Relaxed surfaces of Nb4O5 (Cmmm)

Miller indices refer to the conventional cell with roughly a = 4.2 Å, b = 12.6 Å, c = 4.2 Å. A slab's termination, or an adsorbate's site, needn't be the most stable one. Unless it was free, the lattice is the bulk crystal's, which may come from another functional.

A (010) slab with CO added as an adsorbate (CNb16O21), relaxed in RPBE with the first 24 atoms held:
38
Lattice="4.1522 4.2586 0 -4.1522 4.2586 0 0 0 25.5406" pbc="T T F"
O 0 0 6.194
O -2.076 2.129 6.16
O 2.076 2.129 6.16
O 0 4.259 6.194
Nb 0 2.129 6.279
Nb 0 6.388 6.279
Nb 0 0 8.252
Nb -2.076 2.129 8.263
Nb 2.076 2.129 8.263
O -2.076 4.259 8.31
Nb 0 4.259 8.252
O 2.076 4.259 8.31
O 0 0 10.423
O -2.076 2.129 10.352
Nb 0 2.129 10.384
O 2.076 2.129 10.352
O 0 4.259 10.423
Nb 0 6.388 10.384
O 0 2.129 12.617
O 0 6.388 12.617
Nb 0 0 12.657
O -2.076 4.259 12.688
Nb 0 4.259 12.657
O 2.076 4.259 12.688
O -2.075 2.129 14.734
O 2.077 2.129 14.734
Nb 0.001 2.139 14.794
Nb -2.073 4.259 14.778
Nb 2.071 4.259 14.778
Nb 0.001 6.378 14.794
O 0.001 2.158 16.836
Nb 0.002 4.259 16.778
O 0.001 6.359 16.836
Nb -4.151 4.259 16.856
O -2.051 4.259 16.863
O 2.053 4.259 16.865
C -4.146 4.259 19.053
O -4.143 4.259 20.207
